Relaxed point defects in SnMg4Ge11Se24 (P312)

Each is one defect in a periodic cell, named by the atoms that it adds and removes. Nearby atoms may have rearranged, and its site needn't be the most stable one. Unless it was free, the lattice is the bulk crystal's, which may come from another functional.

One interstitial Ge atom (Ge34Mg12Se72Sn3, charge +4), relaxed in r2SCAN+rVV10:
121
Lattice="9.7212 5.6125 0 0 11.2251 0 0 0 26.551" pbc="T T T"
Ge 3.236 1.88 1.109
Ge 6.48 7.494 1.112
Ge 9.713 13.104 1.118
Se 2.099 3.848 1.706
Se 5.328 5.525 1.682
Se 2.271 7.444 1.691
Se 8.753 7.453 1.707
Se 5.336 9.457 1.701
Se 2.087 11.134 1.692
Se 8.561 11.132 1.684
Se 5.512 13.052 1.694
Se 8.577 15.073 1.711
Se 4.34 7.517 4.71
Se 4.469 3.625 4.779
Se 0.848 5.515 4.823
Se 0.994 2.019 4.902
Se 7.379 5.469 4.863
Se 1.198 9.239 4.885
Se 7.674 9.238 4.867
Se 4.086 11.084 4.89
Se 7.46 13.246 4.863
Ge 3.162 5.523 5.301
Ge 6.417 11.183 5.357
Ge 9.668 16.803 5.401
Ge 3.347 9.076 6.305
Mg 3.231 1.953 6.472
Ge 6.383 3.698 6.545
Ge 9.649 9.38 6.528
Mg 6.453 7.427 6.556
Mg 9.65 13.056 6.552
Ge 3.198 5.585 7.675
Ge 6.401 11.203 7.736
Ge 9.416 5.611 7.772
Se 1.937 3.662 8.205
Se 5.488 5.452 8.229
Se 2.147 7.636 8.167
Se 5.126 9.259 8.222
Se 2.054 11.054 8.237
Se 8.503 7.676 8.335
Se 8.711 11.082 8.272
Se 5.279 13.219 8.25
Se 8.355 14.817 8.31
Ge 2.068 11.105 10.557
Se 1.195 1.995 11.261
Se 4.345 11.24 11.286
Se 4.527 4.088 11.667
Se 1.335 5.417 11.688
Se 4.278 7.486 11.746
Se 7.611 9.528 11.748
Se 7.362 12.965 11.768
Se 7.966 5.568 11.884
Se 1.128 9.403 11.977
Ge 3.429 2.085 12.097
Ge 9.667 12.86 12.134
Ge 6.583 7.49 12.282
Ge 3.344 5.645 13.449
Mg 0.005 3.773 13.498
Mg 6.539 14.969 13.496
Mg 3.379 9.264 13.581
Ge 6.715 11.165 13.679
Ge 9.526 5.59 13.939
Ge 0.118 7.511 14.537
Ge 3.273 13.101 14.47
Ge 6.492 7.5 14.664
Se 2.213 3.88 15.061
Se 2.078 11.159 15.109
Se 5.532 12.986 15.138
Se 5.297 5.547 15.194
Se 2.374 7.334 15.174
Se 5.453 9.536 15.243
Se 8.631 11.196 15.233
Se 8.787 7.473 15.315
Se 8.616 15.016 15.323
Se 1.093 2.092 18.24
Se 4.528 3.698 18.219
Se 0.96 5.571 18.213
Se 7.445 5.583 18.227
Se 4.329 7.704 18.221
Se 1.285 9.314 18.217
Se 7.758 9.318 18.226
Se 4.184 11.197 18.208
Se 7.568 13.319 18.222
Ge 0.03 0.035 18.736
Ge 3.265 5.641 18.708
Ge 6.49 11.264 18.705
Mg 3.27 1.905 19.928
Ge 0.017 3.793 19.939
Ge 6.49 3.791 19.942
Mg 0.032 7.513 19.918
Mg 6.505 7.519 19.925
Ge 3.244 9.393 19.928
Ge 0.029 0.051 21.121
Ge 3.26 5.657 21.095
Ge 6.499 11.277 21.09
Se 2.018 3.71 21.598
Se 5.574 5.529 21.598
Se 2.178 7.696 21.591
Se 8.662 7.702 21.595
Se 5.254 9.325 21.584
Se 2.344 11.136 21.605
Se 8.812 11.148 21.595
Se 5.419 13.313 21.598
Se 8.501 14.936 21.596
Se 0.958 1.878 24.715
Se 4.358 3.852 24.721
Se 1.16 5.529 24.711
Se 7.645 5.524 24.713
Se 4.198 7.491 24.705
Se 1.112 9.467 24.734
Se 7.601 9.459 24.719
Se 4.403 11.135 24.704
Se 7.433 13.106 24.709
Ge 6.473 7.476 25.284
Ge 3.234 13.088 25.29
Ge 9.708 13.092 25.299
Mg 0.003 3.741 26.483
Sn 3.228 5.614 26.469
Sn 9.712 5.621 26.486
Mg 3.237 9.354 26.479
Sn 6.471 11.229 26.468
Mg 6.481 14.965 26.482

One interstitial Ge atom (Ge34Mg12Se72Sn3, charge -2), relaxed in r2SCAN+rVV10:
121
Lattice="9.7212 5.6125 0 0 11.2251 0 0 0 26.551" pbc="T T T"
Ge 3.238 1.878 1.136
Ge -0.001 7.5 1.141
Ge 6.476 7.493 1.125
Se 2.095 3.847 1.72
Se 5.347 5.511 1.703
Se 2.281 7.459 1.706
Se 8.75 7.454 1.71
Se 5.336 9.461 1.713
Se 2.105 11.121 1.703
Se 8.584 11.13 1.708
Se 5.517 13.074 1.71
Se 8.569 15.08 1.712
Se 1.093 2.004 4.767
Se 4.497 3.703 4.802
Se 0.96 5.64 4.807
Se 4.391 7.583 4.839
Se 1.155 9.24 4.788
Se 7.63 9.295 4.826
Se 4.218 11.201 4.795
Se 7.624 13.246 4.841
Se 7.476 5.646 4.884
Ge 3.232 5.606 5.389
Ge 0.072 11.22 5.407
Ge 6.475 11.269 5.425
Mg 3.259 1.898 6.346
Ge 3.269 9.279 6.438
Ge 9.621 9.374 6.449
Ge 6.57 3.874 6.453
Mg 0.025 7.474 6.588
Mg 6.483 7.533 6.636
Ge 3.313 5.66 7.782
Ge 9.669 5.692 7.793
Ge 6.504 11.17 7.808
Se 5.416 13.264 8.25
Se 2.067 3.678 8.274
Se 5.587 5.553 8.314
Se 2.116 7.592 8.313
Se 8.578 7.674 8.338
Se 2.287 11.128 8.329
Se 8.544 14.904 8.262
Se 5.299 9.273 8.378
Se 8.775 11.206 8.361
Ge 3.269 13.102 9.556
Se 4.174 7.417 11.649
Se 0.946 1.786 11.75
Se 4.277 3.86 11.733
Se 1.225 5.508 11.669
Se 7.704 5.518 11.662
Se 1.064 9.497 11.678
Se 7.542 9.514 11.665
Se 7.401 13.015 11.67
Se 4.448 11.136 11.771
Ge 6.471 7.471 12.184
Ge 9.703 13.067 12.171
Ge 3.221 13.067 12.42
Ge 3.224 5.647 13.382
Ge 9.675 5.585 13.385
Mg 3.229 9.318 13.415
Mg 9.709 9.361 13.406
Ge 6.491 11.194 13.404
Mg 6.488 14.952 13.395
Ge 9.717 13.095 14.541
Ge 6.477 7.47 14.556
Ge 3.224 1.864 14.769
Se 5.258 5.532 15.093
Se 2.29 7.371 15.102
Se 8.775 7.36 15.085
Se 5.395 9.482 15.112
Se 1.988 11.117 15.141
Se 8.502 11.157 15.113
Se 5.553 12.97 15.146
Se 8.627 15.107 15.099
Se 2.129 3.905 15.156
Se 1.066 2.037 18.219
Se 4.482 3.66 18.21
Se 0.928 5.548 18.228
Se 7.408 5.545 18.206
Se 4.312 7.648 18.211
Se 1.242 9.265 18.223
Se 7.726 9.264 18.21
Se 4.175 11.152 18.223
Se 7.56 13.256 18.216
Ge 3.236 5.606 18.719
Ge 6.481 11.216 18.715
Ge 9.71 16.826 18.712
Ge 6.475 3.737 19.907
Mg 0.002 7.48 19.92
Mg 6.482 7.471 19.906
Ge 3.23 9.345 19.913
Ge 9.71 9.355 19.906
Mg 3.248 13.09 19.905
Ge 3.238 5.615 21.093
Ge -0.001 11.221 21.085
Ge 6.482 11.225 21.089
Se 2.014 3.655 21.598
Se 5.544 5.501 21.607
Se 2.141 7.637 21.615
Se 8.626 7.636 21.596
Se 5.261 9.269 21.601
Se 2.307 11.114 21.604
Se 8.789 11.113 21.607
Se 5.381 13.246 21.604
Se 8.503 14.882 21.61
Se 0.959 1.877 24.726
Se 4.36 3.848 24.742
Se 1.165 5.531 24.739
Se 7.65 5.532 24.726
Se 4.201 7.487 24.726
Se 1.126 9.463 24.736
Se 7.608 9.463 24.739
Se 4.409 11.145 24.729
Se 7.445 13.1 24.729
Ge 6.477 7.48 25.312
Ge 3.232 13.09 25.322
Ge 9.719 13.098 25.326
Sn 0.003 0.002 26.505
Mg 0.004 3.74 26.502
Sn 3.242 5.613 26.509
Mg 3.248 9.355 26.492
Sn 6.483 11.227 26.508
Mg 6.484 14.965 26.492

One interstitial Ge atom (Ge34Mg12Se72Sn3, charge +1, atomic moments summing to 0.7 μB), loosely relaxed in r2SCAN+rVV10:
121
Lattice="9.7212 5.6125 0 0 11.2251 0 0 0 26.551" pbc="T T T"
Ge 3.24 1.885 1.149
Ge 0 7.497 1.152
Ge 6.482 7.496 1.151
Se 2.1 3.854 1.737
Se 5.338 5.522 1.734
Se 2.277 7.453 1.74
Se 8.761 7.457 1.727
Se 2.1 11.137 1.739
Se 8.582 11.129 1.726
Se 5.517 13.065 1.738
Se 8.589 15.08 1.75
Se 5.348 9.466 1.752
Se 1.037 2.07 4.931
Se 4.403 3.677 4.857
Se 0.93 5.535 4.925
Se 7.43 5.639 4.866
Se 7.734 9.315 4.934
Se 7.585 13.235 4.857
Se 4.277 7.687 4.957
Se 1.264 9.312 4.962
Se 4.179 11.166 4.956
Ge 3.225 5.63 5.464
Ge 9.708 5.628 5.47
Ge 6.477 11.252 5.471
Ge 6.466 3.786 6.395
Mg 3.196 1.921 6.564
Mg 0.003 7.456 6.57
Mg 6.518 7.542 6.574
Ge 9.708 9.376 6.616
Ge 3.235 9.386 6.663
Ge 3.184 5.653 7.844
Ge 0.031 0.073 7.853
Ge 6.499 11.215 7.855
Se 1.999 3.678 8.347
Se 5.507 5.646 8.342
Se 2.104 7.689 8.348
Se 5.264 9.254 8.339
Se 2.348 11.176 8.334
Se 8.617 7.682 8.355
Se 8.803 11.124 8.356
Se 5.294 13.189 8.391
Se 8.625 14.883 8.351
Ge 6.499 14.973 9.951
Se 1.276 5.505 11.629
Se 7.726 5.533 11.642
Se 4.149 7.375 11.642
Se 1.089 9.533 11.644
Se 7.446 12.995 11.633
Se 0.936 1.748 11.676
Se 4.301 3.846 11.658
Se 7.528 9.51 11.692
Se 4.522 11.076 11.682
Ge 0.04 7.471 12.108
Ge 6.437 7.462 12.155
Ge 3.244 13.001 12.158
Mg 0.017 3.708 13.362
Ge 3.203 5.66 13.419
Mg 3.239 9.308 13.363
Ge 0.091 11.186 13.434
Mg 6.492 14.912 13.437
Ge 6.417 11.075 13.477
Ge 6.504 7.421 14.527
Ge 3.257 13.083 14.531
Ge 9.693 13.068 14.485
Se 2.163 3.876 15.065
Se 5.232 5.508 15.059
Se 8.801 7.329 15.074
Se 2.27 7.355 15.07
Se 5.388 9.43 15.11
Se 2.042 11.127 15.09
Se 8.496 11.113 15.061
Se 5.556 12.916 15.071
Se 8.664 15.104 15.066
Se 1.06 2.06 18.206
Se 4.497 3.666 18.21
Se 0.928 5.54 18.204
Se 7.405 5.542 18.197
Se 4.302 7.667 18.204
Se 1.257 9.283 18.21
Se 7.737 9.277 18.201
Se 4.17 11.152 18.204
Se 7.54 13.279 18.204
Ge 3.234 5.612 18.707
Ge 9.712 5.616 18.701
Ge 6.477 11.222 18.707
Ge 6.476 3.748 19.9
Mg 0.004 7.485 19.899
Mg 6.486 7.487 19.897
Ge 3.232 9.358 19.902
Ge 9.708 9.365 19.903
Mg 3.246 13.095 19.901
Ge 3.238 5.625 21.081
Ge 9.716 5.623 21.075
Ge 6.483 11.237 21.081
Se 1.998 3.672 21.578
Se 5.553 5.495 21.576
Se 2.152 7.661 21.586
Se 8.635 7.659 21.582
Se 5.24 9.286 21.58
Se 2.309 11.105 21.578
Se 8.796 11.112 21.587
Se 5.398 13.273 21.585
Se 8.481 14.895 21.583
Se 0.961 1.877 24.743
Se 7.441 13.106 24.749
Se 4.368 3.855 24.762
Se 1.172 5.541 24.751
Se 7.655 5.532 24.755
Se 4.206 7.494 24.754
Se 1.131 9.471 24.762
Se 7.608 9.471 24.758
Se 4.412 11.145 24.754
Ge 3.235 1.87 25.334
Ge 6.484 7.484 25.336
Ge 9.718 13.102 25.337
Sn 0.008 0.006 26.521
Mg 0.01 3.747 26.509
Sn 3.243 5.619 26.519
Mg 3.25 9.36 26.527
Sn 6.484 11.231 26.521
Mg 6.49 14.97 26.524

One interstitial Ge atom (Ge34Mg12Se72Sn3, charge +3, atomic moments summing to 0.7 μB), loosely relaxed in r2SCAN+rVV10:
121
Lattice="9.7212 5.6125 0 0 11.2251 0 0 0 26.551" pbc="T T T"
Ge 3.236 1.879 1.113
Ge 6.481 7.494 1.115
Ge 9.714 13.106 1.117
Se 2.096 3.846 1.71
Se 5.324 5.524 1.687
Se 2.271 7.446 1.698
Se 8.756 7.453 1.714
Se 5.337 9.46 1.71
Se 2.083 11.135 1.694
Se 8.561 11.135 1.691
Se 5.512 13.056 1.706
Se 8.576 15.073 1.719
Se 4.323 7.518 4.721
Se 4.462 3.624 4.784
Se 0.84 5.518 4.818
Se 0.995 2.019 4.892
Se 7.376 5.469 4.862
Se 1.196 9.234 4.878
Se 7.671 9.242 4.864
Se 4.082 11.096 4.885
Se 7.455 13.243 4.858
Ge 3.153 5.52 5.3
Ge 6.41 11.184 5.359
Ge 9.667 16.803 5.39
Ge 3.34 9.094 6.31
Mg 3.223 1.948 6.482
Ge 6.383 3.695 6.543
Ge 9.649 9.374 6.524
Mg 9.641 13.056 6.549
Mg 6.449 7.429 6.553
Ge 3.201 5.583 7.674
Ge 6.394 11.201 7.738
Ge 9.43 5.614 7.759
Se 1.934 3.666 8.207
Se 5.492 5.454 8.23
Se 2.145 7.635 8.159
Se 5.126 9.255 8.23
Se 2.071 11.068 8.219
Se 8.506 7.675 8.325
Se 8.706 11.077 8.264
Se 5.279 13.22 8.256
Se 8.359 14.825 8.304
Ge 2.111 11.111 10.552
Se 1.219 1.994 11.244
Se 4.377 11.223 11.332
Se 4.527 4.073 11.671
Se 1.342 5.414 11.69
Se 7.644 9.495 11.703
Se 7.397 12.984 11.714
Se 4.273 7.479 11.751
Se 7.936 5.552 11.851
Se 1.135 9.424 11.953
Ge 3.435 2.072 12.129
Ge 9.67 12.864 12.121
Ge 6.59 7.487 12.263
Ge 3.345 5.639 13.447
Mg 9.705 9.39 13.489
Mg 6.54 14.95 13.483
Mg 3.388 9.281 13.577
Ge 6.662 11.181 13.63
Ge 9.55 5.568 13.883
Ge 0.105 7.495 14.523
Ge 3.282 13.119 14.499
Ge 6.49 7.491 14.644
Se 2.197 3.894 15.059
Se 2.087 11.168 15.112
Se 5.294 5.537 15.179
Se 2.366 7.333 15.155
Se 5.453 9.514 15.244
Se 8.598 11.198 15.203
Se 5.531 13.019 15.169
Se 8.791 7.451 15.273
Se 8.622 15.017 15.29
Se 1.097 2.095 18.239
Se 4.526 3.697 18.233
Se 0.959 5.573 18.226
Se 7.444 5.581 18.231
Se 4.323 7.704 18.232
Se 1.288 9.318 18.227
Se 7.76 9.319 18.233
Se 4.186 11.197 18.223
Se 7.565 13.318 18.242
Ge 0.03 0.039 18.742
Ge 3.264 5.642 18.727
Ge 6.491 11.262 18.726
Mg 3.274 1.909 19.937
Ge 0.019 3.789 19.942
Mg 0.033 7.517 19.926
Mg 6.507 7.518 19.927
Ge 3.25 9.398 19.941
Ge 6.489 3.792 19.951
Ge 0.026 0.054 21.119
Ge 3.263 5.66 21.105
Ge 6.503 11.27 21.11
Se 2.019 3.71 21.604
Se 5.577 5.536 21.612
Se 2.178 7.697 21.601
Se 8.657 7.703 21.603
Se 5.261 9.318 21.6
Se 2.34 11.143 21.613
Se 8.817 11.145 21.607
Se 5.423 13.309 21.608
Se 8.504 14.934 21.6
Se 0.954 1.878 24.715
Se 4.357 3.85 24.729
Se 1.157 5.527 24.71
Se 7.642 5.524 24.714
Se 4.196 7.492 24.71
Se 1.114 9.47 24.732
Se 7.597 9.465 24.73
Se 4.402 11.133 24.709
Se 7.437 13.108 24.714
Ge 6.472 7.477 25.3
Ge 3.23 13.086 25.297
Ge 9.712 13.094 25.302
Mg 6.481 3.741 26.486
Sn 3.225 5.618 26.471
Sn 9.704 5.621 26.485
Mg 3.238 9.354 26.483
Mg 9.72 9.355 26.486
Sn 6.47 11.232 26.475

One interstitial Ge atom (Ge34Mg12Se72Sn3, charge -1, atomic moments summing to 0.7 μB), loosely relaxed in r2SCAN+rVV10:
121
Lattice="9.7212 5.6125 0 0 11.2251 0 0 0 26.551" pbc="T T T"
Ge 3.242 1.878 1.13
Ge 0.004 7.499 1.138
Ge 6.48 7.495 1.123
Se 2.1 3.847 1.718
Se 5.342 5.516 1.696
Se 2.286 7.458 1.711
Se 8.756 7.459 1.711
Se 5.336 9.462 1.714
Se 2.098 11.127 1.702
Se 8.582 11.132 1.706
Se 5.522 13.073 1.708
Se 8.572 15.08 1.711
Se 1.066 2.021 4.804
Se 4.506 3.712 4.831
Se 0.96 5.619 4.845
Se 4.375 7.583 4.85
Se 1.169 9.245 4.801
Se 7.634 9.301 4.846
Se 4.222 11.195 4.806
Se 7.474 5.636 4.886
Se 7.617 13.256 4.863
Ge 3.234 5.606 5.425
Ge 0.069 11.211 5.417
Ge 6.47 11.277 5.443
Mg 3.263 1.896 6.344
Ge 6.579 3.885 6.45
Ge 3.282 9.274 6.451
Ge 9.584 9.374 6.452
Mg 0.036 7.486 6.597
Mg 6.477 7.527 6.641
Ge 3.328 5.665 7.817
Ge 9.672 5.7 7.801
Ge 6.499 11.153 7.827
Se 2.084 3.681 8.295
Se 5.608 5.54 8.328
Se 2.125 7.59 8.339
Se 8.585 7.683 8.347
Se 2.287 11.135 8.336
Se 5.426 13.254 8.264
Se 8.543 14.917 8.276
Se 5.301 9.257 8.402
Se 8.785 11.191 8.352
Ge 3.284 13.102 9.524
Se 4.179 7.417 11.632
Se 4.278 3.867 11.72
Se 1.224 5.516 11.654
Se 7.718 5.528 11.669
Se 1.047 9.516 11.68
Se 7.551 9.525 11.669
Se 7.392 13.014 11.67
Se 0.928 1.782 11.758
Se 4.459 11.11 11.767
Ge 6.468 7.481 12.173
Ge 9.701 13.067 12.159
Ge 3.225 13.062 12.366
Mg 0.004 3.753 13.402
Ge 3.225 5.638 13.378
Mg 3.231 9.305 13.405
Ge 6.483 11.196 13.382
Mg 6.472 14.958 13.388
Ge 9.676 16.807 13.386
Ge 6.48 7.47 14.547
Ge 9.713 13.098 14.53
Ge 3.22 13.082 14.717
Se 5.264 5.54 15.099
Se 8.783 7.349 15.066
Se 2.282 7.367 15.093
Se 5.406 9.491 15.087
Se 1.982 11.109 15.114
Se 8.486 11.158 15.08
Se 5.55 12.96 15.112
Se 8.619 15.115 15.079
Se 2.138 3.892 15.154
Se 1.057 2.042 18.218
Se 4.489 3.657 18.226
Se 0.928 5.542 18.227
Se 7.404 5.529 18.215
Se 4.306 7.657 18.22
Se 1.248 9.264 18.225
Se 7.728 9.265 18.209
Se 4.167 11.144 18.222
Se 7.542 13.268 18.23
Ge 3.233 5.605 18.723
Ge 6.476 11.211 18.715
Ge 9.711 16.826 18.713
Ge 6.47 3.738 19.914
Mg 0.003 7.474 19.92
Mg 6.488 7.474 19.906
Ge 3.227 9.347 19.907
Ge 9.707 9.357 19.912
Mg 3.238 13.088 19.91
Ge 3.236 5.612 21.096
Ge 9.717 5.609 21.085
Ge 6.483 11.229 21.089
Se 2.007 3.657 21.601
Se 5.549 5.491 21.597
Se 2.15 7.646 21.604
Se 8.629 7.638 21.599
Se 5.245 9.275 21.587
Se 2.309 11.101 21.594
Se 8.789 11.11 21.608
Se 5.387 13.257 21.599
Se 8.487 14.88 21.604
Se 0.96 1.877 24.726
Se 4.361 3.852 24.74
Se 1.166 5.531 24.729
Se 7.65 5.529 24.724
Se 4.202 7.487 24.724
Se 1.122 9.466 24.738
Se 7.604 9.466 24.742
Se 4.41 11.14 24.729
Se 7.444 13.1 24.727
Ge 6.479 7.478 25.311
Ge 3.236 13.09 25.316
Ge 9.719 13.096 25.322
Mg 0.007 3.745 26.498
Sn 3.236 5.616 26.504
Sn 9.719 5.616 26.504
Mg 3.246 9.355 26.493
Sn 6.481 11.229 26.507
Mg 6.486 14.966 26.49

One interstitial Se atom (Ge33Mg12Se73Sn3, charge +2), relaxed in r2SCAN+rVV10:
121
Lattice="9.7212 5.6125 0 0 11.2251 0 0 0 26.551" pbc="T T T"
Ge 3.24 1.882 1.16
Ge 6.482 7.49 1.16
Ge 9.72 13.108 1.157
Se 5.338 5.515 1.742
Se 2.277 7.448 1.741
Se 8.76 7.447 1.743
Se 2.098 11.132 1.74
Se 8.58 11.132 1.74
Se 5.518 13.06 1.742
Se 2.104 3.852 1.753
Se 5.348 9.462 1.754
Se 8.586 15.078 1.754
Se 1.064 2.062 4.938
Se 4.51 3.675 4.946
Se 0.936 5.543 4.941
Se 7.417 5.546 4.943
Se 4.3 7.678 4.948
Se 1.272 9.29 4.948
Se 7.748 9.286 4.942
Se 4.176 11.145 4.941
Se 7.546 13.284 4.945
Ge 0.005 0.006 5.433
Ge 3.243 5.618 5.438
Ge 6.48 11.227 5.433
Ge 6.486 3.76 6.614
Mg 0.02 7.492 6.626
Mg 6.497 7.496 6.631
Ge 3.239 9.365 6.634
Ge 9.72 9.368 6.617
Mg 3.252 13.099 6.62
Ge 0.018 0.027 7.811
Ge 3.24 5.631 7.815
Ge 6.485 11.224 7.812
Se 2.003 3.673 8.321
Se 5.556 5.506 8.326
Se 2.154 7.66 8.347
Se 8.653 7.671 8.337
Se 5.252 9.276 8.348
Se 2.328 11.117 8.338
Se 8.796 11.106 8.329
Se 5.403 13.261 8.318
Se 8.504 14.905 8.316
Se 3.93 3.824 11.257
Se 7.507 12.675 11.287
Se 8.05 5.839 11.392
Se 4.182 7.348 11.533
Se 6.482 14.957 11.498
Se 0.935 1.803 11.647
Se 1.199 5.539 11.562
Se 1.054 9.564 11.561
Se 4.506 11.075 11.61
Se 7.551 9.52 11.676
Ge 0.014 7.517 12.048
Ge 6.457 7.462 12.092
Ge 3.237 12.988 12.11
Ge 3.138 5.675 13.322
Mg 3.227 9.303 13.274
Mg 0.008 3.735 13.36
Ge 6.41 11.047 13.415
Ge 0.092 11.271 13.39
Mg 6.464 14.948 14.13
Ge 9.655 13.084 14.429
Ge 3.246 1.896 14.489
Ge 6.507 7.427 14.476
Se 2.156 3.901 15.032
Se 2.232 7.387 14.977
Se 5.362 9.417 15.03
Se 8.472 11.143 15.031
Se 2.061 11.153 15.025
Se 5.118 5.64 15.132
Se 8.788 7.355 15.06
Se 5.511 12.815 15.132
Se 8.789 15.152 15.142
Se 1.066 2.062 18.174
Se 4.493 3.671 18.178
Se 0.926 5.546 18.172
Se 7.415 5.545 18.181
Se 4.295 7.674 18.181
Se 1.265 9.288 18.188
Se 7.737 9.284 18.179
Se 4.169 11.154 18.184
Se 7.543 13.283 18.184
Ge 0.001 0.007 18.687
Ge 3.23 5.617 18.685
Ge 6.476 11.225 18.69
Ge 6.47 3.753 19.889
Mg 0.01 7.485 19.884
Mg 6.482 7.49 19.882
Ge 3.232 9.363 19.895
Ge 9.711 9.362 19.886
Mg 3.245 13.097 19.884
Ge 3.239 5.626 21.063
Ge 9.716 5.633 21.067
Ge 6.48 11.241 21.069
Se 1.996 3.676 21.56
Se 5.554 5.499 21.56
Se 2.158 7.662 21.569
Se 8.633 7.668 21.567
Se 5.239 9.29 21.567
Se 2.309 11.108 21.563
Se 8.794 11.107 21.563
Se 5.398 13.279 21.565
Se 8.478 14.904 21.558
Se 0.957 1.878 24.751
Se 4.366 3.851 24.767
Se 1.173 5.532 24.758
Se 7.655 5.531 24.758
Se 4.205 7.489 24.754
Se 1.129 9.47 24.765
Se 7.61 9.467 24.764
Se 4.413 11.145 24.76
Se 7.444 13.101 24.752
Ge 3.232 1.868 25.341
Ge -0.001 7.485 25.34
Ge 6.483 7.482 25.342
Sn 0.004 0.003 26.528
Mg 0.007 3.743 26.528
Sn 3.245 5.616 26.527
Mg 3.251 9.355 26.529
Sn 6.487 11.227 26.528
Mg 6.49 14.967 26.528

One interstitial Se atom (Ge33Mg12Se73Sn3, charge +4), relaxed in r2SCAN+rVV10:
121
Lattice="9.7212 5.6125 0 0 11.2251 0 0 0 26.551" pbc="T T T"
Ge 3.266 1.901 1.157
Ge 0.029 7.517 1.16
Ge 6.506 7.515 1.156
Se 2.135 3.875 1.747
Se 5.361 5.542 1.733
Se 2.304 7.463 1.744
Se 8.782 7.465 1.738
Se 2.114 11.16 1.741
Se 8.598 11.162 1.74
Se 5.542 13.071 1.74
Se 8.615 15.1 1.748
Se 5.377 9.485 1.753
Se 1.049 2.087 4.873
Se 4.499 3.696 4.875
Se 1.017 5.526 4.874
Se 7.446 5.622 4.872
Se 4.346 7.719 4.918
Se 1.318 9.314 4.903
Se 7.793 9.38 4.887
Se 4.209 11.203 4.903
Se 7.625 13.305 4.865
Ge 3.302 5.663 5.431
Ge 0.034 11.239 5.392
Ge 6.503 11.293 5.425
Ge 6.525 3.785 6.374
Mg 3.197 1.928 6.531
Mg 0.105 7.433 6.516
Mg 6.582 7.638 6.528
Ge 0.034 3.784 6.587
Ge 3.285 9.422 6.591
Ge 0.077 0.119 7.785
Ge 3.191 5.653 7.82
Ge 6.568 11.245 7.814
Se 5.559 5.577 8.237
Se 8.599 14.941 8.212
Se 2.032 3.678 8.329
Se 2.17 7.71 8.322
Se 8.662 7.719 8.311
Se 5.293 9.318 8.319
Se 8.864 11.146 8.325
Se 2.379 11.172 8.307
Se 5.426 13.293 8.263
Se 6.516 3.886 10.071
Se 7.718 5.662 11.381
Se 4.036 7.364 11.647
Se 7.38 13.137 11.558
Se 4.288 3.825 11.729
Se 1.192 5.494 11.656
Se 1.035 9.562 11.665
Se 4.492 11.049 11.744
Se 0.874 1.731 11.771
Se 7.463 9.544 11.767
Ge 6.316 7.486 12.1
Ge 9.712 13.109 12.084
Ge 3.203 12.959 12.219
Mg 3.18 9.256 13.395
Mg 9.684 9.308 13.428
Ge 3.099 5.644 13.51
Ge 0.156 11.137 13.603
Mg 6.384 14.795 13.578
Ge 6.257 10.929 13.658
Ge 6.455 7.308 14.488
Ge 9.601 13.045 14.469
Ge 3.208 1.856 14.605
Se 5.172 5.448 15.11
Se 2.16 7.342 15.116
Se 8.73 7.29 15.103
Se 8.418 11.092 15.088
Se 8.588 15.079 15.094
Se 2.081 3.839 15.172
Se 5.307 9.277 15.196
Se 2.063 11.08 15.18
Se 5.497 12.843 15.181
Se 1.041 2.033 18.19
Se 4.481 3.638 18.203
Se 0.913 5.524 18.208
Se 7.388 5.525 18.195
Se 4.287 7.641 18.2
Se 1.244 9.255 18.207
Se 7.727 9.262 18.193
Se 4.167 11.117 18.208
Se 7.54 13.266 18.196
Ge 3.221 5.588 18.703
Ge 6.474 11.209 18.699
Ge 9.698 16.814 18.68
Mg 0.001 7.464 19.909
Mg 6.471 7.468 19.9
Ge 3.217 9.328 19.914
Ge 9.693 9.357 19.905
Mg 3.241 13.071 19.899
Ge 6.454 14.944 19.898
Ge 3.23 5.602 21.088
Ge 9.712 5.614 21.076
Ge 6.477 11.222 21.085
Se 1.984 3.651 21.574
Se 5.546 5.463 21.572
Se 2.149 7.639 21.589
Se 8.629 7.65 21.569
Se 5.228 9.276 21.577
Se 2.302 11.084 21.573
Se 8.787 11.09 21.584
Se 5.39 13.255 21.581
Se 8.469 14.892 21.569
Se 0.986 1.903 24.752
Se 4.394 3.867 24.759
Se 1.193 5.547 24.756
Se 7.675 5.546 24.754
Se 4.223 7.511 24.75
Se 1.159 9.484 24.762
Se 7.637 9.481 24.761
Se 4.435 11.155 24.756
Se 7.47 13.122 24.752
Ge 3.264 1.884 25.326
Ge 0.025 7.503 25.331
Ge 6.501 7.5 25.33
Sn 0.026 0.022 26.509
Mg 0.033 3.768 26.526
Sn 3.265 5.638 26.509
Mg 3.276 9.373 26.529
Sn 6.508 11.242 26.511
Mg 6.516 14.985 26.522
